Relaxed structures from a DFT study of a stack of MoS2, MoS2 and WS2 (bottom to top) in AbA BaB AbA stacking; sites lettered from the bottom, anions in capitals, strained to a common lattice

They can include metastable forms, forms that only their symmetry keeps from distorting, and reference structures, such as a clean host or a free molecule. Many lattices were held, and may come from another functional.

A free-standing sheet (2 Mo, 6 S and 1 W atoms), relaxed in r2SCAN+rVV10:
9
Lattice="2.747 -1.586 0 2.747 1.586 0 0 0 30" pbc="T T F"
S 0 0 7.197
Mo 1.831 0 8.755
S 0 0 10.314
S 1.831 0 13.431
Mo 0 0 14.99
S 1.831 0 16.549
S 0 0 19.675
W 1.831 0 21.241
S 0 0 22.806

A free-standing sheet (2 Mo, 6 S and 1 W atoms), relaxed in rev-vdW-DF2:
9
Lattice="2.7415 -1.5828 0 2.7415 1.5828 0 0 0 30" pbc="T T F"
S 0 0 7.228
Mo 1.828 0 8.798
S 0 0 10.37
S 1.828 0 13.417
Mo 0 0 14.989
S 1.828 0 16.56
S 0 0 19.612
W 1.828 0 21.194
S 0 0 22.774

A free-standing sheet (2 Mo, 6 S and 1 W atoms), relaxed in optB86b-vdW:
9
Lattice="2.7398 -1.5818 0 2.7398 1.5818 0 0 0 30" pbc="T T F"
S 0 0 7.217
Mo 1.827 0 8.787
S 0 0 10.359
S 1.827 0 13.416
Mo 0 0 14.988
S 1.827 0 16.56
S 0 0 19.622
W 1.827 0 21.205
S 0 0 22.785

A free-standing sheet (2 Mo, 6 S and 1 W atoms), relaxed in LDA:
9
Lattice="2.7055 -1.562 0 2.7055 1.562 0 0 0 30" pbc="T T F"
S 0 0 7.387
Mo 1.804 0 8.942
S 0 0 10.501
S 1.804 0 13.426
Mo 0 0 14.984
S 1.804 0 16.541
S 0 0 19.481
W 1.804 0 21.051
S 0 0 22.618
